Relaxed surfaces of TaOI3 (P21/m)

Miller indices refer to the conventional cell with roughly a = 8.7 Å, b = 3.9 Å, c = 10.1 Å, beta = 102.5°. A slab's termination, or an adsorbate's site, needn't be the most stable one. Unless it was free, the lattice is the bulk crystal's, which may come from another functional.

A (102) slab (18 I, 6 O and 6 Ta atoms), relaxed in r2SCAN+rVV10:
30
Lattice="3.8725 0 0 0 21.8235 0 0 0 29.5084" pbc="T T F"
I 0.968 5.028 7.416
I 2.904 1.919 9.515
I 0.968 9.019 9.584
Ta 0.968 6.381 9.691
O 2.904 6.377 9.688
I 0.968 12.514 11.472
I 2.904 19.674 11.646
O 0.968 0.487 11.743
Ta 2.904 0.499 11.736
I 0.968 5.178 12.042
I 2.904 9.196 13.446
I 0.968 16.518 13.625
Ta 0.968 13.876 13.737
O 2.904 13.879 13.734
I 2.904 1.808 14.03
I 0.968 20.016 15.479
O 0.968 7.945 15.774
Ta 2.904 7.947 15.772
I 2.904 5.306 15.883
I 0.968 12.627 16.062
I 2.904 16.646 17.466
Ta 0.968 21.324 17.773
O 2.904 21.336 17.766
I 0.968 2.15 17.863
I 2.904 9.309 18.037
O 0.968 15.447 19.82
Ta 2.904 15.443 19.818
I 2.904 12.804 19.924
I 0.968 19.905 19.993
I 2.904 16.795 22.093

A (001) slab (12 I, 4 O and 4 Ta atoms), relaxed in r2SCAN+rVV10:
20
Lattice="3.8725 0 0 0 8.5128 0 0 0 32.5452" pbc="T T F"
I 0.968 0.947 7.416
I 0.968 5.498 7.45
Ta 0.968 3.213 8.777
O 2.904 3.212 8.772
I 2.904 7.486 10.719
I 0.968 3.198 11.416
O 0.968 7.447 13.365
Ta 2.904 7.457 13.357
I 2.904 1.213 14.706
I 2.904 5.167 14.691
I 0.968 7.3 17.84
I 0.968 3.345 17.854
Ta 0.968 1.056 19.188
O 2.904 1.065 19.18
I 2.904 5.315 21.129
I 0.968 1.027 21.826
O 0.968 5.301 23.773
Ta 2.904 5.3 23.768
I 2.904 3.015 25.095
I 2.904 7.566 25.13

A (101) slab (18 I, 6 O and 6 Ta atoms), relaxed in r2SCAN+rVV10:
30
Lattice="3.8725 0 0 0 14.8977 0 0 0 32.1513" pbc="T T F"
I 0.968 6.838 7.393
I 2.904 3.249 8.559
I 2.904 13.646 9.551
O 2.904 7.517 9.946
Ta 0.968 7.518 9.95
O 0.968 1.272 10.323
Ta 2.904 1.287 10.32
I 0.968 10.084 10.58
I 0.968 5.712 11.876
I 2.904 1.932 12.879
I 0.968 12.927 13.368
I 2.904 9.24 14.357
I 2.904 4.822 15.567
Ta 0.968 13.615 15.919
O 2.904 13.627 15.917
O 0.968 7.374 16.235
Ta 2.904 7.386 16.232
I 0.968 1.281 16.584
I 0.968 11.761 17.795
I 2.904 8.075 18.783
I 0.968 4.172 19.272
I 2.904 0.392 20.276
I 2.904 10.917 21.572
Ta 0.968 4.817 21.832
O 2.904 4.831 21.829
O 0.968 13.484 22.205
Ta 2.904 13.484 22.201
I 0.968 7.355 22.6
I 0.968 2.854 23.592
I 2.904 14.163 24.758

A (10-3) slab (24 I, 8 O and 8 Ta atoms), relaxed in r2SCAN+rVV10:
40
Lattice="3.8725 0 0 0 25.5738 0 0 0 32.0126" pbc="T T F"
I 2.904 3.693 7.402
I 2.904 25.106 9.254
O 0.968 2.159 9.553
Ta 2.904 2.156 9.556
I 0.968 6.697 9.698
I 2.904 21.478 10.886
I 2.904 3.178 11.991
Ta 0.968 7.86 12.062
O 2.904 7.859 12.077
I 0.968 10.493 12.278
I 2.904 17.306 12.717
O 0.968 19.929 13.025
Ta 2.904 19.93 13.029
I 0.968 24.617 13.093
I 0.968 6.322 14.217
I 2.904 13.715 14.343
I 2.904 20.987 15.448
Ta 0.968 0.082 15.519
O 2.904 0.077 15.528
I 0.968 2.702 15.818
I 2.904 9.549 16.195
O 0.968 12.174 16.485
Ta 2.904 12.169 16.494
I 0.968 16.838 16.565
I 0.968 24.11 17.669
I 2.904 5.929 17.795
I 2.904 13.208 18.92
Ta 0.968 17.895 18.984
O 2.904 17.896 18.987
I 0.968 20.519 19.295
I 2.904 1.758 19.735
O 0.968 4.392 19.936
Ta 2.904 4.391 19.951
I 0.968 9.073 20.021
I 0.968 16.347 21.126
I 2.904 5.554 22.315
Ta 0.968 10.095 22.456
O 2.904 10.092 22.459
I 0.968 12.719 22.758
I 0.968 8.559 24.61

A (10-1) slab (12 I, 4 O and 4 Ta atoms), relaxed in r2SCAN+rVV10:
20
Lattice="3.8725 0 0 0 12.1699 0 0 0 26.2276" pbc="T T F"
I 2.904 3.057 7.391
I 0.968 11.383 7.547
I 0.968 6.797 7.623
Ta 0.968 9.109 8.889
O 2.904 9.114 8.902
O 0.968 3.033 10.031
Ta 2.904 3.03 10.044
I 2.904 0.706 11.291
I 2.904 5.237 11.493
I 0.968 9.093 11.537
I 0.968 2.495 14.735
I 2.904 10.809 14.691
I 0.968 7.026 14.937
Ta 0.968 4.702 16.184
O 2.904 4.699 16.197
O 0.968 10.788 17.326
Ta 2.904 10.793 17.339
I 2.904 0.935 18.605
I 2.904 8.519 18.681
I 0.968 4.675 18.836

A (10-2) slab (18 I, 6 O and 6 Ta atoms), relaxed in r2SCAN+rVV10:
30
Lattice="3.8725 0 0 0 18.1272 0 0 0 30.7737" pbc="T T F"
I 2.904 3.631 7.404
I 0.968 7.017 9.086
O 0.968 2.535 9.808
Ta 2.904 2.532 9.812
I 2.904 18.026 10.012
I 0.968 11.236 10.895
Ta 0.968 8.61 11.184
O 2.904 8.612 11.199
I 2.904 4 12.007
I 2.904 14.797 12.301
I 0.968 7.511 13.593
I 0.968 0.149 13.885
O 0.968 13.693 14.697
Ta 2.904 13.69 14.707
I 2.904 11.06 14.916
I 0.968 4.263 15.858
Ta 0.968 1.633 16.066
O 2.904 1.63 16.077
I 2.904 15.174 16.889
I 2.904 7.812 17.18
I 0.968 0.526 18.473
I 0.968 11.323 18.767
O 0.968 6.711 19.575
Ta 2.904 6.712 19.589
I 2.904 4.087 19.879
I 0.968 15.424 20.761
Ta 0.968 12.79 20.962
O 2.904 12.788 20.965
I 2.904 8.306 21.688
I 0.968 11.692 23.37
